Relaxed surfaces of ScAlSe3 (Pnma)

Miller indices refer to the conventional cell with roughly a = 21.5 Å, b = 3.9 Å, c = 6.2 Å. A slab's termination, or an adsorbate's site, needn't be the most stable one. Unless it was free, the lattice is the bulk crystal's, which may come from another functional.

A (100) slab (4 Al, 4 Sc and 12 Se atoms), relaxed in r2SCAN+rVV10:
20
Lattice="3.8537 0 0 0 6.3897 0 0 0 32.8577" pbc="T T F"
Se 0.963 0.973 7.444
Se 2.89 4.065 8.338
Al 2.89 0.013 8.524
Sc 0.963 2.731 9.549
Se 2.89 1.129 10.673
Se 0.963 4.318 11.793
Sc 2.89 5.927 12.91
Al 0.963 3.203 13.944
Se 0.963 0.864 14.129
Se 2.89 4.175 15.014
Se 0.963 2.214 17.843
Se 2.89 5.525 18.729
Al 2.89 3.186 18.914
Sc 0.963 0.463 19.948
Se 2.89 2.072 21.065
Se 0.963 5.261 22.184
Sc 2.89 3.659 23.309
Al 0.963 6.376 24.333
Se 0.963 2.325 24.52
Se 2.89 5.417 25.414
